Relaxed structures: R-3m MgB9N(0001) on Fd-3m MgAl2O4(111)

2 cells of MgB9N(0001) on 2 of MgAl2O4(111), with [1-210] along [1-10]; the film is strained by +4.1% and +4.1% in the plane and −2.0% along its normal. The learned potential PET-MAD placed the film on the substrate, for up to three pairs of terminations. DFT then relaxed up to 6 Å on each side of the interface, with the rest of the substrate held and the rest of the film rigid, and the same atoms of each slab alone.

The strained slab of R-3m MgB9N(0001) alone (108 B, 12 Mg and 12 N atoms), relaxed in r2SCAN+rVV10:
132
Lattice="-2.8502 4.9368 0 -8.5507 -4.9368 0 0 0 32" pbc="T T F"
Mg -8.495 -0.994 6.906
B -6.568 0.56 6.901
Mg -5.1 3.018 6.907
B -2.796 3.906 6.904
B -5.875 -0.871 7.109
B -10.524 0.324 7.098
B -0.839 0.288 7.106
B -4.985 0.601 7.101
B -6.607 -3.79 8.111
B -5.687 -2.209 8.095
B -3.736 1.107 8.111
B -1.906 1.114 8.094
B -7.628 1.17 8.117
B -2.8 2.68 8.116
N -8.531 -1.618 8.901
N -5.665 3.293 8.9
B -9.854 -2.416 9.162
B -7.206 -2.392 9.167
B -4.167 -2.39 9.162
B -8.53 -0.074 9.21
B -2.824 -0.11 9.168
B -4.328 2.521 9.21
B -7.195 -4.142 9.809
B -5.676 -1.522 9.803
B -7.023 0.808 9.807
B -4.334 0.775 9.81
B -1.306 0.78 9.802
B -2.811 3.387 9.806
N -11.37 0 10.128
N -5.685 0.026 10.128
B -6.584 -2.741 10.836
B -4.768 -2.74 10.836
B -8.528 0.624 10.846
B -2.814 0.605 10.836
B -3.724 2.175 10.846
B -1.906 2.176 10.835
B -9.408 -2.143 12.041
B -7.644 -2.14 12.037
B -8.516 -0.611 12.038
B -2.816 -0.611 12.038
B -6.558 2.794 12.041
B -4.793 2.797 12.037
Mg -11.381 0.01 12.234
Mg -5.68 0.01 12.234
Mg -5.68 -3.278 13.267
Mg -2.829 1.659 13.267
B -8.526 -2.653 13.463
B -9.407 -1.126 13.463
B -7.644 -1.118 13.466
B -3.706 -1.126 13.463
B -1.944 -1.118 13.466
B -5.676 2.284 13.463
B -8.524 -3.873 14.661
B -10.462 -0.514 14.664
B -6.586 -0.513 14.664
B -4.762 -0.514 14.664
B -5.674 1.064 14.661
B -3.736 4.424 14.664
N -8.526 1.659 15.366
N -2.825 1.659 15.366
B -5.671 -1.733 15.691
B -9.861 0.883 15.691
B -7.189 0.891 15.688
B -4.161 0.882 15.691
B -1.489 0.891 15.688
B -2.821 3.203 15.691
B -8.528 -3.179 16.333
B -9.857 -0.863 16.334
B -7.188 -0.857 16.335
B -4.157 -0.863 16.334
B -1.487 -0.857 16.335
B -5.678 1.758 16.333
N -8.522 -1.633 16.658
N -5.671 3.304 16.658
B -7.613 -4.396 17.361
B -5.671 -1.037 17.361
B -6.586 0.541 17.361
B -4.763 0.541 17.361
B -0.885 0.541 17.361
B -2.82 3.9 17.361
B -5.666 -2.256 18.56
B -9.408 1.149 18.563
B -3.708 1.149 18.563
B -7.644 1.151 18.559
B -1.943 1.151 18.559
B -2.816 2.68 18.56
Mg -8.531 -1.635 18.756
Mg -5.68 3.301 18.756
Mg -8.53 -4.923 19.789
Mg -5.68 0.014 19.789
B -6.557 -2.772 19.986
B -4.794 -2.764 19.988
B -8.526 0.638 19.985
B -2.826 0.638 19.985
B -3.706 2.165 19.986
B -1.944 2.173 19.988
B -9.436 -2.156 21.186
B -7.613 -2.158 21.185
B -3.736 -2.156 21.186
B -8.522 -0.589 21.169
B -2.822 -0.589 21.169
B -4.763 2.779 21.185
N -8.523 -4.917 21.89
N -5.673 0.019 21.89
B -8.525 -3.37 22.238
B -10.039 -0.756 22.23
B -7.006 -0.76 22.228
B -4.339 -0.756 22.23
B -5.675 1.567 22.238
B -4.156 4.177 22.228
B -8.523 0.116 22.804
B -2.823 0.116 22.804
B -7.013 -2.502 22.86
B -4.336 -2.499 22.861
B -4.162 2.435 22.86
B -1.485 2.438 22.861
N -8.524 1.658 23.105
N -2.823 1.658 23.105
B -8.525 -2.65 23.934
B -9.427 -1.109 23.934
B -7.62 -1.111 23.93
B -3.726 -1.109 23.934
B -5.675 2.287 23.934
B -4.77 3.826 23.93
B -8.528 -3.946 25.021
B -10.569 -0.412 24.991
B -6.478 -0.42 24.994
B -4.868 -0.412 24.991
B -0.778 -0.42 24.994
B -5.678 0.991 25.021
Mg -8.508 1.014 25.065
Mg -2.808 1.014 25.065
